Relaxed structures: P-31m InSiTe3(0001) on R-3m Bi2Se3(0001)

1 cell of InSiTe3(0001) on 3 of Bi2Se3(0001), with [2-1-10] along [10-10]; the film is strained by +1.5% and +1.5% in the plane and −1.0% along its normal. The learned potential PET-MAD placed the film on the substrate, for up to three pairs of terminations. DFT then relaxed up to 6 Å on each side of the interface, with the rest of the substrate held and the rest of the film rigid, and the same atoms of each slab alone.

The strained slab of P-31m InSiTe3(0001) alone (8 In, 8 Si and 24 Te atoms), relaxed in r2SCAN+rVV10:
40
Lattice="0 7.1838 0 -6.2213 -3.5919 0 0 0 38.4" pbc="T T F"
Te -4.136 0.013 6.651
Te -0.007 0.045 6.653
Te -2.099 3.604 6.653
Si -0.006 4.812 7.373
In -4.154 -2.371 8.517
In -2.08 1.22 8.518
Si -0.006 4.811 9.683
Te -2.102 -1.162 10.392
Te -4.13 2.43 10.39
Te -0.004 2.39 10.392
Te -4.125 0.011 13.7
Te -0.004 0.044 13.702
Te -2.095 3.601 13.701
Si -0.001 4.81 14.421
In -4.149 -2.376 15.575
In -2.073 1.218 15.579
Si -0.002 4.813 16.734
Te -6.217 -1.196 17.454
Te -2.096 -1.16 17.455
Te -4.13 2.433 17.456
Te -4.125 0.011 20.837
Te -0.004 0.044 20.838
Te -2.095 3.601 20.837
Si -0.001 4.81 21.558
In -4.149 -2.376 22.712
In -2.073 1.218 22.716
Si -0.002 4.813 23.871
Te -6.217 -1.196 24.591
Te -2.096 -1.16 24.591
Te -4.13 2.433 24.592
Te -4.125 0.011 27.973
Te -0.004 0.044 27.975
Te -2.095 3.601 27.974
Si -0.001 4.809 28.69
In -4.146 -2.378 29.838
In -2.071 1.218 29.844
Si -0.004 4.806 30.991
Te -6.219 -1.204 31.709
Te -2.1 -1.168 31.706
Te -4.131 2.424 31.706
